Relaxed structures: SnSe on HfNCl

In the stack, the two sheets are strained by up to about 3% to share a cell.

The stack (Cl40Hf40N40Se24Sn24), relaxed in r2SCAN+rVV10:
168
Lattice="12.4343 0 0 0 17.8821 0 0 0 26.5592" pbc="T T F"
Cl 2.072 0 7.014
Cl 8.29 0 7.014
Cl 5.182 1.788 7.014
Cl 11.399 1.788 7.014
Cl 2.073 3.575 7.014
Cl 8.291 3.575 7.014
Cl 5.182 5.363 7.014
Cl 11.4 5.363 7.014
Cl 2.076 7.153 7.013
Cl 8.293 7.153 7.013
Cl 5.184 8.941 7.014
Cl 11.401 8.94 7.015
Cl 2.076 10.729 7.014
Cl 8.293 10.729 7.013
Cl 5.182 12.518 7.013
Cl 11.4 12.518 7.014
Cl 2.073 14.307 7.014
Cl 8.291 14.307 7.015
Cl 5.182 16.094 7.014
Cl 11.399 16.094 7.014
Hf 0.001 0 8.809
Hf 6.216 0 8.809
Hf 3.108 1.787 8.81
Hf 9.327 1.788 8.809
Hf 0.001 3.576 8.81
Hf 6.217 3.576 8.809
Hf 3.108 5.364 8.809
Hf 9.326 5.364 8.809
Hf 0 7.152 8.811
Hf 6.218 7.152 8.809
Hf 3.108 8.941 8.809
Hf 9.326 8.941 8.81
Hf 0 10.729 8.81
Hf 6.218 10.728 8.808
Hf 3.108 12.518 8.81
Hf 9.326 12.517 8.81
Hf 0.001 14.305 8.81
Hf 6.216 14.305 8.808
Hf 3.108 16.094 8.811
Hf 9.327 16.093 8.809
N 7.256 12.517 9.25
N 4.146 -0.001 9.252
N 10.366 -0.001 9.251
N 1.039 1.788 9.253
N 7.256 1.788 9.251
N 4.146 3.575 9.251
N 10.365 3.576 9.251
N 1.039 5.365 9.252
N 7.257 5.364 9.25
N 4.147 7.153 9.251
N 10.364 7.153 9.253
N 1.039 8.94 9.253
N 7.256 8.94 9.251
N 4.147 10.729 9.251
N 10.364 10.729 9.253
N 1.038 12.516 9.252
N 4.146 14.306 9.252
N 10.366 14.305 9.251
N 1.038 16.094 9.253
N 7.256 16.094 9.25
N 0 0 10.961
N 6.212 0 10.959
N 3.106 1.787 10.962
N 9.325 1.787 10.959
N 6.214 3.577 10.959
N 12.433 3.577 10.962
N 3.107 5.364 10.961
N 9.324 5.364 10.961
N 6.216 7.152 10.959
N 12.432 7.152 10.962
N 3.107 8.941 10.96
N 9.323 8.941 10.961
N 6.217 10.728 10.959
N 12.432 10.728 10.962
N 3.106 12.518 10.961
N 9.323 12.518 10.961
N 0 14.304 10.961
N 6.214 14.304 10.959
N 3.105 16.093 10.963
N 9.325 16.093 10.959
Hf 4.144 -0.001 11.405
Hf 10.364 -0.001 11.4
Hf 1.037 1.789 11.405
Hf 7.253 1.788 11.398
Hf 4.144 3.575 11.402
Hf 10.362 3.575 11.402
Hf 1.037 5.365 11.404
Hf 7.255 5.364 11.401
Hf 4.145 7.153 11.399
Hf 10.361 7.153 11.404
Hf 1.037 8.94 11.404
Hf 7.254 8.94 11.401
Hf 4.146 10.73 11.4
Hf 10.362 10.73 11.404
Hf 1.036 12.516 11.404
Hf 7.253 12.516 11.4
Hf 4.145 14.306 11.404
Hf 10.364 14.306 11.401
Hf 1.036 16.093 11.405
Hf 7.252 16.094 11.397
Cl 2.075 0 13.206
Cl 5.179 1.791 13.202
Cl 11.397 1.788 13.202
Cl 2.074 3.579 13.204
Cl 8.286 3.564 13.193
Cl 5.185 5.369 13.193
Cl 11.39 5.365 13.201
Cl 8.29 7.149 13.205
Cl 2.072 7.155 13.2
Cl 5.191 8.939 13.187
Cl 11.387 8.94 13.2
Cl 2.072 10.725 13.201
Cl 8.29 10.736 13.203
Cl 5.184 12.512 13.196
Cl 11.393 12.516 13.202
Cl 2.075 14.302 13.205
Cl 8.285 14.317 13.189
Cl 5.178 16.092 13.204
Cl 11.399 16.094 13.201
Cl 8.283 17.879 13.182
Sn 0.306 0.342 16.636
Sn 4.454 0.339 16.637
Sn 0.313 4.81 16.641
Sn 8.6 4.82 16.646
Sn 0.319 9.283 16.644
Sn 8.599 9.28 16.637
Sn 0.31 13.756 16.638
Sn 4.45 13.759 16.645
Sn 8.603 0.34 16.669
Sn 4.448 4.803 16.653
Sn 4.445 9.282 16.661
Sn 8.602 13.741 16.659
Se 2.379 2.23 16.873
Se 6.527 2.238 16.869
Se 10.67 2.244 16.881
Se 2.381 6.705 16.886
Se 6.519 6.707 16.867
Se 10.677 6.711 16.872
Se 2.38 11.188 16.888
Se 6.523 11.175 16.866
Se 10.673 11.171 16.87
Se 6.532 15.646 16.869
Se 10.667 15.646 16.88
Se 2.377 15.654 16.875
Se 0.309 4.468 19.322
Se 4.455 4.466 19.334
Se 8.598 4.47 19.325
Se 0.309 8.939 19.324
Se 4.454 8.939 19.338
Se 8.598 8.938 19.32
Se 0.307 13.41 19.319
Se 4.457 13.41 19.324
Se 8.598 13.408 19.338
Se 0.306 17.88 19.318
Se 4.456 17.879 19.319
Se 8.598 17.88 19.344
Sn 2.381 2.578 19.559
Sn 6.531 2.58 19.555
Sn 10.673 2.581 19.561
Sn 2.383 7.048 19.566
Sn 6.529 7.051 19.554
Sn 10.675 7.052 19.556
Sn 2.382 11.521 19.565
Sn 6.529 11.521 19.554
Sn 10.674 11.521 19.556
Sn 2.38 15.992 19.558
Sn 6.531 15.991 19.555
Sn 10.672 15.991 19.562
